Relaxed point defects in Zr4GaN2 (Cmcm)

Each is one defect in a periodic cell, named by the atoms that it adds and removes. Nearby atoms may have rearranged, and its site needn't be the most stable one. Unless it was free, the lattice is the bulk crystal's, which may come from another functional.

One Zr vacancy (Ga10N20Zr39), relaxed in r2SCAN:
69
Lattice="-8.4716 -5.5824 0 16.9431 0 0 0 0 11.583" pbc="T T T"
Zr -1.696 -5.569 0.026
Zr 1.696 -5.569 0.026
N -1.703 -1.471 0.715
N 1.703 -1.471 0.715
N 5.084 -1.486 0.708
N 8.472 -1.489 0.711
N 11.859 -1.486 0.708
Zr -3.401 -2.907 1.219
Zr 0 -2.905 1.221
Zr 3.401 -2.907 1.219
Zr 6.771 -2.922 1.233
Zr 10.172 -2.922 1.233
Ga -5.108 -4.333 2.944
Ga -1.703 -4.343 2.895
Ga 1.703 -4.343 2.895
Ga 5.108 -4.333 2.944
Ga 8.472 -4.329 2.945
Zr 1.698 -0.868 2.899
Zr 5.097 -0.882 2.917
Zr 8.472 -0.855 2.868
Zr 11.846 -0.882 2.917
Zr 15.245 -0.868 2.899
Zr -3.404 -2.915 4.575
Zr 0 -2.894 4.557
Zr 3.404 -2.915 4.575
Zr 6.865 -2.911 4.718
Zr 10.078 -2.911 4.718
N 8.472 -1.43 5.036
N -1.7 -1.478 5.083
N 1.7 -1.478 5.083
N 5.123 -1.5 5.113
N 11.82 -1.5 5.113
Zr -1.657 -5.572 5.767
Zr 1.657 -5.572 5.767
Zr 8.472 -5.539 5.825
Zr 3.431 -0.029 5.78
Zr 13.513 -0.029 5.78
N 6.643 -4.171 6.488
N 10.3 -4.171 6.488
N -3.359 -4.12 6.526
N 0 -4.094 6.513
N 3.359 -4.12 6.526
Zr -1.682 -2.672 7.009
Zr 1.682 -2.672 7.009
Zr 5.023 -2.688 7.038
Zr 11.92 -2.688 7.038
Ga 6.99 -1.379 8.503
Ga 9.953 -1.379 8.503
Zr -6.798 -4.64 8.622
Zr 6.798 -4.64 8.622
Zr -3.314 -4.787 8.699
Zr 3.314 -4.787 8.699
Zr 0 -4.696 8.718
Ga 0 -1.19 8.687
Ga 3.357 -1.188 8.68
Ga 13.586 -1.188 8.68
Zr 5.105 -2.636 10.31
Zr 11.838 -2.636 10.31
Zr -1.698 -2.655 10.361
Zr 1.698 -2.655 10.361
Zr 8.472 -2.668 10.408
N -3.399 -4.085 10.853
N 0 -4.093 10.874
N 3.399 -4.085 10.853
N 6.765 -4.081 10.876
N 10.178 -4.081 10.876
Zr -5.085 -5.569 11.568
Zr 5.085 -5.569 11.568
Zr 8.472 -5.575 11.566

One Ga vacancy (Ga9N20Zr40), relaxed in r2SCAN:
69
Lattice="-8.4716 -5.5824 0 16.9431 0 0 0 0 11.583" pbc="T T T"
Zr 6.776 -0.007 0.02
Zr 10.167 -0.007 0.02
N -1.684 -1.453 0.716
N 1.684 -1.453 0.716
N 5.099 -1.507 0.732
N 8.472 -1.495 0.737
N 11.844 -1.507 0.732
Zr -3.356 -2.886 1.239
Zr 0 -2.884 1.232
Zr 3.356 -2.886 1.239
Zr 6.826 -2.961 1.283
Zr 10.117 -2.961 1.283
Ga -1.697 -4.364 2.896
Ga 1.697 -4.364 2.896
Ga -5.077 -4.34 2.896
Ga 5.077 -4.34 2.896
Zr 5.075 -0.878 2.896
Zr 11.868 -0.878 2.896
Zr 8.472 -0.837 2.896
Zr 1.576 -0.716 2.896
Zr 15.367 -0.716 2.896
Zr 6.826 -2.961 4.509
Zr 10.117 -2.961 4.509
Zr -3.356 -2.886 4.553
Zr 0 -2.884 4.56
Zr 3.356 -2.886 4.553
N -1.684 -1.453 5.075
N 1.684 -1.453 5.075
N 5.099 -1.507 5.059
N 8.472 -1.495 5.055
N 11.844 -1.507 5.059
Zr -5.097 -5.576 5.794
Zr 5.097 -5.576 5.794
Zr 6.776 -0.007 5.771
Zr 10.167 -0.007 5.771
Zr 0 -0.027 5.884
N -3.387 -4.093 6.493
N 0 -4.103 6.501
N 3.387 -4.093 6.493
N 6.773 -4.093 6.498
N 10.17 -4.093 6.498
Zr -1.693 -2.674 7.017
Zr 1.693 -2.674 7.017
Zr 5.086 -2.666 6.987
Zr 8.472 -2.67 6.993
Zr 11.857 -2.666 6.987
Zr -6.76 -4.696 8.687
Zr -3.394 -4.712 8.687
Zr 0 -4.729 8.687
Zr 3.394 -4.712 8.687
Zr 6.76 -4.696 8.687
Ga 0 -1.212 8.687
Ga 3.398 -1.233 8.687
Ga 6.773 -1.245 8.687
Ga 10.171 -1.245 8.687
Ga 13.545 -1.233 8.687
Zr -1.693 -2.674 10.358
Zr 1.693 -2.674 10.358
Zr 5.086 -2.666 10.387
Zr 8.472 -2.67 10.382
Zr 11.857 -2.666 10.387
N -3.387 -4.093 10.882
N 0 -4.103 10.873
N 3.387 -4.093 10.882
N 6.773 -4.093 10.876
N 10.17 -4.093 10.876
Zr 0 -0.027 11.49
Zr -5.097 -5.576 11.58
Zr 5.097 -5.576 11.58
